Relaxed surfaces of Zr4C3O (Cmmm)

Miller indices refer to the conventional cell with roughly a = 6.7 Å, b = 9.4 Å, c = 3.3 Å. A slab's termination, or an adsorbate's site, needn't be the most stable one. Unless it was free, the lattice is the bulk crystal's, which may come from another functional.

A (201) slab (15 C, 5 O and 20 Zr atoms), relaxed in r2SCAN:
40
Lattice="6.6184 0 0 0.018 6.6184 0 0 0 24.4769" pbc="T T F"
C 4.153 0.817 7.528
C 0.829 4.151 7.528
O 0.817 0.815 7.635
C 4.164 4.153 7.602
Zr 2.528 2.521 7.661
Zr 5.79 2.494 7.668
Zr 5.749 5.733 7.654
Zr 2.51 5.783 7.668
C 5.801 2.49 9.842
C 2.505 5.795 9.842
O 5.814 5.799 9.792
Zr 4.117 0.861 9.936
C 2.496 2.489 9.88
Zr 0.872 4.114 9.936
Zr 4.102 4.091 9.922
Zr 0.886 0.884 9.963
C 0.841 0.839 12.238
C 4.15 0.839 12.238
Zr 2.463 2.456 12.188
Zr 5.845 2.457 12.238
C 0.85 4.148 12.238
O 4.159 4.148 12.238
Zr 2.473 5.839 12.238
Zr 5.855 5.839 12.289
Zr 0.796 0.794 14.514
Zr 4.183 0.816 14.541
Zr 0.827 4.181 14.541
C 5.813 2.501 14.634
Zr 4.216 4.205 14.554
C 2.517 5.806 14.634
C 5.822 5.807 14.597
O 2.504 2.497 14.685
O 0.865 0.863 16.842
Zr 5.808 2.512 16.809
Zr 2.569 2.563 16.823
Zr 2.528 5.801 16.809
Zr 5.79 5.775 16.816
C 4.147 0.86 16.949
C 0.871 4.145 16.949
C 4.154 4.143 16.875

A (010) slab (9 C, 3 O and 12 Zr atoms), relaxed in r2SCAN with the first 8 atoms held:
24
Lattice="3.3061 0 0 0 6.6424 0 0 0 26.71" pbc="T T F"
C 1.653 0 12.174
Zr 0 1.587 12.174
O 1.653 3.321 12.174
Zr 0 5.056 12.174
Zr 1.653 0 14.484
C 0 1.661 14.51
Zr 1.653 3.321 14.536
C 0 4.982 14.51
O 1.653 0 7.492
C 1.653 3.321 7.494
Zr 0 1.736 7.632
Zr 0 4.906 7.632
C 0 1.668 9.811
C 0 4.975 9.811
Zr 1.653 0 9.867
Zr 1.653 3.321 9.863
Zr 0 1.743 16.839
Zr 0 4.9 16.839
O 1.653 0 16.921
C 1.653 3.321 16.872
Zr 1.653 0 19.09
Zr 1.653 3.321 19.122
C 0 1.642 19.161
C 0 5 19.161

A (311) slab (36 C, 12 O and 48 Zr atoms), relaxed in r2SCAN:
96
Lattice="6.6184 0 0 3.2794 17.1822 0 0 0 25.8303" pbc="T T F"
C 4.144 4.922 7.612
O 5.758 13.513 7.706
Zr 2.584 3.555 8.022
Zr 5.714 3.554 8.048
Zr 4.179 12.188 8.118
Zr 7.339 12.19 8.104
C 0.814 1.997 8.379
C 4.155 2.027 8.505
C 2.471 10.648 8.46
C 5.758 10.67 8.468
Zr 2.498 0.506 8.99
Zr 5.766 0.523 8.98
Zr 4.051 9.127 8.979
Zr 7.453 9.114 9.004
C 2.455 7.556 9.318
C 7.453 16.098 9.297
O 5.768 7.562 9.385
O 4.097 16.113 9.377
Zr 4.113 5.895 9.556
Zr 5.82 14.502 9.699
Zr 7.458 5.963 9.795
Zr 9.069 14.559 9.827
C 2.482 4.304 10.168
C 5.787 4.277 10.156
C 4.118 12.865 10.176
C 7.424 12.902 10.193
Zr 0.862 2.774 10.661
Zr 4.093 2.772 10.695
Zr 5.797 11.33 10.748
Zr 2.402 11.366 10.686
O 5.811 1.086 11.042
C 2.485 1.114 11.079
O 4.118 9.684 11.058
C 7.438 9.712 11.105
Zr 2.466 8.077 11.598
Zr 5.816 8.083 11.646
Zr 4.169 16.673 11.643
Zr 7.38 16.674 11.621
C 4.135 6.519 11.998
C 7.445 6.52 11.959
C 5.776 15.103 11.975
C 9.08 15.103 11.963
Zr 2.458 4.966 12.372
Zr 5.808 4.971 12.412
Zr 7.382 13.552 12.415
Zr 4.164 13.561 12.453
C 0.836 3.335 12.878
O 4.14 3.345 12.921
O 2.473 11.917 12.909
C 5.777 11.928 12.952
Zr 2.449 1.701 13.378
Zr 5.849 1.71 13.415
Zr 7.423 10.291 13.419
Zr 4.155 10.296 13.458
C 2.477 8.743 13.832
C 0.837 0.16 13.855
C 4.151 0.159 13.867
C 5.786 8.742 13.871
Zr 4.147 7.185 14.232
Zr 7.415 7.179 14.184
Zr 5.723 15.772 14.188
Zr 9.13 15.771 14.209
C 5.793 5.55 14.725
O 2.495 5.578 14.773
C 4.128 14.148 14.752
O 7.42 14.176 14.788
Zr 0.816 3.932 15.083
Zr 4.211 3.896 15.144
Zr 2.52 12.49 15.135
Zr 5.75 12.488 15.17
C 5.807 2.36 15.637
C 2.495 2.397 15.654
C 4.13 10.958 15.663
C 7.444 10.985 15.674
Zr 4.162 0.704 16.003
Zr 5.773 9.299 16.035
Zr 0.793 0.761 16.131
Zr 2.5 9.367 16.274
O 7.463 7.7 16.445
C 4.157 7.706 16.512
O 5.795 16.331 16.453
C 9.057 16.347 16.533
Zr 5.778 6.149 16.826
Zr 4.115 14.756 16.841
Zr 2.562 6.135 16.851
Zr 7.465 14.739 16.851
C 9.076 13.236 17.325
C 4.142 4.614 17.371
C 7.473 4.592 17.363
C 5.798 13.265 17.452
Zr 2.433 3.074 17.712
Zr 5.892 3.072 17.726
Zr 4.029 11.707 17.808
Zr 7.517 11.708 17.783
O 0.855 1.749 18.124
C 2.469 10.34 18.219

A (311) slab (18 C, 6 O and 24 Zr atoms), relaxed in r2SCAN with the first 20 atoms held:
48
Lattice="6.6184 0 0 -1.6695 8.5911 0 0 0 25.374" pbc="T T F"
Zr 4.096 2.725 10.598
Zr 0.843 2.722 10.654
C 2.483 1.112 11.11
O 5.793 1.112 11.11
Zr -0.799 8.09 11.622
Zr 2.455 8.093 11.566
C 0.823 6.519 12.013
C 4.132 6.519 12.013
Zr 2.445 4.949 12.404
Zr -0.809 4.945 12.459
C 0.832 3.336 12.915
O 4.141 3.336 12.915
Zr 2.473 1.726 13.371
Zr 5.837 1.722 13.427
C 0.841 0.152 13.818
C 4.15 0.152 13.818
Zr 0.793 7.172 14.209
Zr 4.158 7.169 14.264
C -0.82 5.559 14.72
O 2.49 5.559 14.72
C 4.133 4.966 7.689
O 0.833 4.938 7.784
Zr 2.498 3.68 8.002
Zr 5.781 3.675 8.028
C 0.801 1.951 8.455
C 4.154 1.981 8.516
Zr 5.737 0.546 8.919
Zr 2.491 0.521 8.972
C 2.466 7.531 9.329
O -0.83 7.525 9.411
Zr 4.118 5.896 9.622
Zr 0.852 5.9 9.679
C -0.823 4.268 10.18
C 2.473 4.288 10.188
Zr 0.804 3.903 15.131
Zr 4.194 3.889 15.158
C 2.503 2.399 15.683
C 5.801 2.355 15.66
Zr 0.815 0.716 16.04
Zr 4.169 0.707 16.043
O 0.847 7.724 16.471
C 4.119 7.744 16.524
Zr -0.837 6.163 16.834
Zr 2.524 6.15 16.811
C 0.845 4.586 17.414
C 4.139 4.606 17.379
Zr 2.492 3.148 17.733
Zr 5.802 3.144 17.742
